Relaxed surfaces of AlInO6Ga2 (C2/m)

Miller indices refer to the conventional cell with roughly a = 12.5 Å, b = 3.1 Å, c = 11.8 Å, beta = 102.5°. A slab's termination, or an adsorbate's site, needn't be the most stable one. Unless it was free, the lattice is the bulk crystal's, which may come from another functional.

A (100) slab (4 Al, 8 Ga, 4 In and 24 O atoms), relaxed in r2SCAN:
40
Lattice="3.0978 0 0 0 11.7241 0 0 0 24.8938" pbc="T T F"
O 0 0.006 7.239
O 0 2.858 7.267
O 0 8.574 7.403
In 1.549 1.429 7.499
O 0 6.096 7.47
Ga 1.549 7.345 7.699
Al 0 10.196 8.142
Ga 0 4.423 8.269
O 1.549 10.23 9.048
O 1.549 4.365 9.303
O 1.549 1.49 9.627
O 1.549 7.365 9.605
Al 0 1.49 10.504
Ga 0 7.232 10.599
In 1.549 10.308 11.228
Ga 1.549 4.386 11.264
O 0 11.688 11.35
O 0 3.021 11.412
O 0 5.595 11.387
O 0 8.812 11.578
O 1.549 4.257 13.316
O 1.549 1.382 13.544
O 1.549 7.475 13.507
O 1.549 10.048 13.482
Ga 0 8.684 13.63
In 0 2.761 13.666
Ga 1.549 5.837 14.294
Al 1.549 11.579 14.39
O 0 5.705 15.289
O 0 11.58 15.267
O 0 8.705 15.591
O 0 2.839 15.845
Ga 1.549 8.646 16.625
Al 1.549 2.874 16.752
Ga 0 5.724 17.195
O 1.549 6.974 17.424
In 0 11.64 17.395
O 1.549 4.495 17.49
O 1.549 10.211 17.627
O 1.549 1.339 17.655
